Relaxed point defects in Al2S2Te (Cmc21)

Each is one defect in a periodic cell, named by the atoms that it adds and removes. Nearby atoms may have rearranged, and its site needn't be the most stable one. Unless it was free, the lattice is the bulk crystal's, which may come from another functional.

P in place of one S atom (Al24PS23Te12, charge -1), relaxed in r2SCAN+rVV10:
60
Lattice="0 0 -12.2601 -12.4701 0 0 -6.235 9.9355 -6.1301" pbc="T T T"
Te -12.474 8.648 -17.577
S -16.368 8.835 -17.355
S -8.587 8.818 -17.326
Al -10.403 7.63 -16.546
Al -14.568 7.661 -16.548
Te -12.458 4.583 -14.491
Te -6.247 7.794 -14.443
S -8.563 4.427 -14.281
S -3.874 4.405 -14.279
S -14.825 7.727 -14.284
S -10.144 7.737 -14.273
Al -8.321 2.298 -13.479
Al -4.167 2.288 -13.469
Al -14.541 5.615 -13.483
Al -10.377 5.607 -13.478
Al -8.294 8.898 -13.494
Al -16.641 8.994 -13.522
Te -12.49 1.961 -11.559
Te -6.216 5.335 -11.432
Te -12.477 8.66 -11.443
S -8.604 2.224 -11.227
S -3.897 2.198 -11.199
S -14.797 5.517 -11.207
S -10.107 5.53 -11.206
S -16.386 8.82 -11.207
S -8.589 8.847 -11.213
Al -10.42 1.03 -10.353
Al -2.061 1.022 -10.425
Al -8.296 4.323 -10.401
Al -4.142 4.328 -10.407
Al -14.574 7.658 -10.429
Al -10.394 7.654 -10.413
Te -6.232 1.283 -8.371
Te -12.454 4.561 -8.387
Te -6.24 7.889 -8.373
S -14.809 7.729 -8.152
S -2.303 1.103 -8.146
P -10.343 1.23 -8.081
S -3.863 4.413 -8.138
S -8.489 4.456 -8.129
S -10.137 7.726 -8.139
Al -8.403 2.24 -7.397
Al -4.144 2.274 -7.366
Al -14.516 5.607 -7.353
Al -10.348 5.574 -7.383
Al -16.628 8.922 -7.353
Al -8.313 8.903 -7.334
Te -6.215 5.376 -5.294
Te -12.483 2.073 -5.246
S -8.526 2.209 -5.072
S -3.897 2.208 -5.085
S -14.791 5.521 -5.079
S -10.119 5.508 -5.096
Al -10.356 1.03 -4.322
Al -2.084 1.031 -4.273
Al -8.299 4.331 -4.297
Al -4.142 4.337 -4.295
Te -6.239 1.267 -2.238
S -10.116 1.104 -2.039
S -2.372 1.086 -2.008

P in place of one S atom (Al24PS23Te12, charge +1), loosely relaxed in r2SCAN+rVV10:
60
Lattice="0 0 -12.2601 -12.4701 0 0 -6.235 9.9355 -6.1301" pbc="T T T"
Te -12.48 8.729 -17.561
S -16.449 8.837 -17.371
S -8.508 8.839 -17.352
Al -14.593 7.703 -16.581
Al -10.378 7.688 -16.593
Te -12.47 4.225 -14.251
S -8.55 4.401 -14.29
S -3.906 4.387 -14.293
Te -6.263 7.637 -14.312
S -14.781 7.682 -14.302
S -10.204 7.685 -14.305
Al -8.295 2.261 -13.504
Al -4.161 2.251 -13.514
Al -14.572 5.56 -13.503
Al -10.362 5.551 -13.497
Al -8.359 8.839 -13.506
Al -16.617 8.892 -13.492
Te -12.479 8.681 -11.505
Te -6.229 5.304 -11.432
S -8.583 2.223 -11.238
S -3.929 2.2 -11.229
Te -12.489 2.303 -11.223
S -14.804 5.528 -11.221
S -10.116 5.55 -11.22
S -16.378 8.825 -11.191
S -8.573 8.857 -11.223
Al -2.12 1.043 -10.456
Al -10.37 1.033 -10.401
Al -8.325 4.334 -10.395
Al -4.136 4.334 -10.402
Al -14.545 7.666 -10.434
Al -10.404 7.686 -10.435
Te -6.26 1.35 -8.433
Te -12.46 4.633 -8.352
Te -6.238 7.833 -8.414
S -2.326 1.039 -8.165
S -14.789 7.744 -8.154
S -10.158 7.768 -8.154
P -10.301 1.121 -8.106
S -3.864 4.402 -8.13
S -8.523 4.476 -8.122
Al -8.425 2.282 -7.38
Al -4.142 2.256 -7.371
Al -10.356 5.625 -7.362
Al -16.635 8.893 -7.401
Al -8.299 8.889 -7.394
Al -14.541 5.621 -7.339
Te -12.431 2.151 -5.271
Te -6.211 5.473 -5.244
S -8.494 2.233 -5.073
S -3.892 2.224 -5.097
S -14.76 5.542 -5.059
S -10.149 5.538 -5.072
Al -10.311 1.04 -4.317
Al -2.07 1.048 -4.309
Al -8.303 4.365 -4.309
Al -4.132 4.361 -4.314
Te -6.228 1.204 -2.276
S -10.154 1.108 -2.024
S -2.289 1.107 -2.017

P in place of one S atom (Al24PS23Te12, atomic moments summing to 0.5 μB), loosely relaxed in r2SCAN+rVV10:
60
Lattice="0 0 -12.2601 -12.4701 0 0 -6.235 9.9355 -6.1301" pbc="T T T"
Te -12.486 8.675 -17.578
S -16.393 8.849 -17.335
S -8.582 8.825 -17.341
Al -10.409 7.648 -16.568
Al -14.576 7.673 -16.557
Te -12.464 4.494 -14.47
Te -6.262 7.796 -14.471
S -8.553 4.424 -14.265
S -3.898 4.412 -14.278
S -14.808 7.713 -14.282
S -10.186 7.72 -14.286
Al -8.308 2.292 -13.453
Al -4.148 2.28 -13.492
Al -14.546 5.589 -13.499
Al -10.383 5.586 -13.494
Al -16.652 8.884 -13.464
Al -8.335 8.865 -13.516
Te -12.517 2.018 -11.494
Te -6.225 5.335 -11.435
Te -12.479 8.68 -11.448
S -8.633 2.226 -11.193
S -3.913 2.196 -11.213
S -14.792 5.513 -11.217
S -10.123 5.545 -11.216
S -16.386 8.792 -11.168
S -8.561 8.829 -11.23
Al -10.472 1.048 -10.359
Al -2.092 1.024 -10.423
Al -8.313 4.342 -10.405
Al -4.143 4.331 -10.419
Al -14.546 7.642 -10.413
Al -10.396 7.671 -10.421
Te -6.28 1.304 -8.397
Te -12.45 4.582 -8.394
Te -6.232 7.873 -8.373
S -2.343 1.08 -8.142
S -3.867 4.403 -8.146
S -8.517 4.49 -8.13
S -14.801 7.727 -8.139
S -10.142 7.761 -8.146
P -10.261 1.142 -8.04
Al -4.174 2.273 -7.363
Al -14.526 5.599 -7.351
Al -10.367 5.618 -7.371
Al -8.301 8.918 -7.356
Al -8.378 2.328 -7.336
Al -16.628 8.914 -7.346
Te -12.376 2.073 -5.355
Te -6.211 5.369 -5.324
S -3.868 2.218 -5.091
S -14.788 5.527 -5.075
S -10.13 5.516 -5.086
S -8.488 2.226 -5.037
Al -10.278 1.005 -4.292
Al -2.062 1.016 -4.33
Al -4.143 4.348 -4.293
Al -8.29 4.365 -4.277
Te -6.235 1.254 -2.225
S -2.323 1.106 -2.056
S -10.125 1.111 -2.016
